Relaxed structures: Fm-3m Fe3Al(110) on Im-3m Cr(110)

1 cell of Fe3Al(110) on 2 of Cr(110), with [1-10] along [1-10]; the film is strained by +2.5% and +2.5% in the plane and −2.8% along its normal. The learned potential PET-MAD placed the film on the substrate, for up to three pairs of terminations. DFT then relaxed up to 6 Å on each side of the interface, with the rest of the substrate held and the rest of the film rigid, and the same atoms of each slab alone.

The interface (6 Al, 24 Cr and 18 Fe atoms), relaxed in r2SCAN+rVV10:
48
Lattice="0 4.173 0 -5.9016 0 0 0 0 35.84" pbc="T T F"
Cr -4.426 0 6.752
Cr -1.475 0 6.752
Cr -2.951 2.087 6.752
Cr 0 2.087 6.752
Cr -2.951 0 8.838
Cr 0 0 8.838
Cr -4.426 2.087 8.838
Cr -1.475 2.087 8.838
Cr -4.426 0 10.925
Cr -1.475 0 10.925
Cr -2.951 2.087 10.925
Cr 0 2.087 10.925
Cr -4.427 2.086 13.001
Cr -1.476 2.086 12.998
Cr -2.951 4.172 13
Cr -0.001 4.172 13
Cr -2.95 2.085 15.072
Cr -0.003 2.085 15.072
Cr -4.427 4.172 15.08
Cr -1.476 4.172 15.075
Cr -2.941 4.171 17.108
Cr -0.012 4.171 17.108
Cr -4.428 2.085 17.192
Cr -1.477 2.085 17.174
Fe -2.928 2.083 19.184
Fe -0.026 2.083 19.184
Al -4.428 4.17 19.259
Fe -1.477 4.17 19.32
Fe -4.428 2.082 21.234
Fe -2.945 4.168 21.244
Fe -0.01 4.168 21.244
Al -1.477 2.082 21.256
Fe -5.887 2.08 23.245
Fe -2.97 2.08 23.245
Al -4.428 4.167 23.238
Fe -1.478 4.167 23.246
Fe -4.429 2.078 25.241
Al -1.478 2.078 25.241
Fe -2.953 4.165 25.241
Fe -0.002 4.165 25.241
Fe -2.953 2.078 27.218
Fe -0.002 2.078 27.218
Al -4.429 4.165 27.218
Fe -1.478 4.165 27.218
Fe -4.429 2.078 29.196
Al -1.478 2.078 29.196
Fe -2.953 4.165 29.196
Fe -0.002 4.165 29.196

The strained slab of Fm-3m Fe3Al(110) alone (6 Al and 18 Fe atoms), relaxed in r2SCAN+rVV10:
24
Lattice="0 4.173 0 -5.9016 0 0 0 0 23.04" pbc="T T F"
Fe -2.876 2.082 6.471
Fe -0.077 2.082 6.472
Al -4.427 4.168 6.456
Fe -1.476 4.169 6.646
Fe -4.426 2.082 8.482
Fe -2.952 4.168 8.502
Fe -0.001 4.168 8.502
Al -1.476 2.082 8.566
Fe -5.877 2.081 10.514
Fe -2.977 2.081 10.514
Al -4.427 4.168 10.498
Fe -1.476 4.168 10.509
Fe -4.427 2.08 12.509
Al -1.476 2.08 12.509
Fe -2.951 4.167 12.509
Fe -0.001 4.167 12.509
Fe -2.951 2.08 14.486
Fe -0.001 2.08 14.486
Al -4.427 4.167 14.486
Fe -1.476 4.167 14.486
Fe -4.427 2.08 16.463
Al -1.476 2.08 16.463
Fe -2.951 4.167 16.463
Fe -0.001 4.167 16.463
